Relaxed structures: Al0.125Ga0.875As/In0.4375Al0.5625P on GaAs(001)

Each layer is strained to the substrate's lattice, and an alloy is one quasirandom cell.

A superlattice of the two layers (Al18As24Ga20In10P24), relaxed in r2SCAN:
96
Lattice="7.9917 0 0 0 7.9917 0 0 0 33.845" pbc="T T T"
Ga 4.008 4.011 0.723
Ga 7.977 4.011 0.669
Ga 4.008 7.976 0.725
Al 7.976 7.976 0.675
As 1.983 0 2.098
As 1.984 3.995 2.1
As 6.006 4.01 2.13
As 6.009 7.977 2.129
Ga 1.992 1.997 3.521
Al 5.998 1.997 3.524
Ga 1.992 5.993 3.519
Ga 5.999 5.993 3.548
As 3.996 1.999 4.934
As 7.991 1.997 4.941
As 3.988 5.993 4.942
As 0.007 5.994 4.951
Ga 0.004 0.001 6.359
Ga 3.991 0.001 6.357
Ga 0.004 3.994 6.358
Ga 3.991 3.994 6.357
As 1.995 0 7.777
As 5.996 0 7.772
As 1.996 3.996 7.774
As 5.995 3.996 7.769
Ga 1.993 2 9.188
Ga 5.999 2 9.188
Ga 1.994 5.992 9.189
Ga 5.999 5.992 9.189
As 0.002 1.997 10.62
As 3.995 1.999 10.588
As 0.002 5.994 10.623
As 3.995 5.993 10.594
Al 0.002 0.001 12.043
Ga 3.995 0.003 12.002
Ga 0.003 3.995 12.046
Ga 3.996 3.994 12.002
As 2.021 0.003 13.443
As 5.973 0.013 13.431
As 5.969 3.984 13.439
As 2.026 3.994 13.45
Ga 5.951 5.997 14.829
Ga 2.051 1.995 14.877
Al 5.948 1.993 14.873
Ga 2.05 5.998 14.865
As 7.991 1.995 16.191
As 7.979 5.997 16.16
As 4.02 6.003 16.344
As 4.004 1.988 16.381
Al 4.011 4.011 17.781
In 7.968 4.011 17.802
Al 4.012 7.975 17.821
In 7.971 7.976 17.812
P 5.872 3.993 19.248
P 2.109 4.09 19.168
P 2.094 7.899 19.208
P 5.892 0.003 19.287
In 2.052 2.016 20.623
Al 5.942 2.016 20.595
Al 2.046 5.976 20.582
Al 5.944 5.976 20.579
P 7.987 5.893 21.829
P 7.876 2.097 21.952
P 3.999 5.992 21.969
P 4.12 1.998 22.096
Al 4.025 4.03 23.336
Al 7.954 4.032 23.318
Al 4.029 7.957 23.338
In 7.951 7.955 23.329
P 2.002 3.999 24.581
P 2.105 0.001 24.675
P 5.98 4.11 24.699
P 5.876 7.883 24.794
In 2.062 2.025 26.176
In 5.938 2.023 26.173
In 2.059 5.971 26.176
Al 5.944 5.974 26.174
P 7.886 5.989 27.486
P 0.003 2.002 27.609
P 4.116 5.973 27.702
P 4.002 2.012 27.822
Al 4.031 4.027 29.097
In 7.949 4.035 29.075
Al 4.032 7.955 29.07
In 7.952 7.951 29.063
P 2.09 4.117 30.439
P 2.096 7.868 30.426
P 5.893 3.999 30.57
P 5.891 7.987 30.557
In 2.03 1.994 31.822
Al 5.96 1.996 31.871
Al 2.03 5.995 31.862
Al 5.961 5.995 31.879
P 7.904 1.992 33.229
P 0.003 6 33.157
P 3.993 5.995 33.228
P 4.082 1.997 33.299
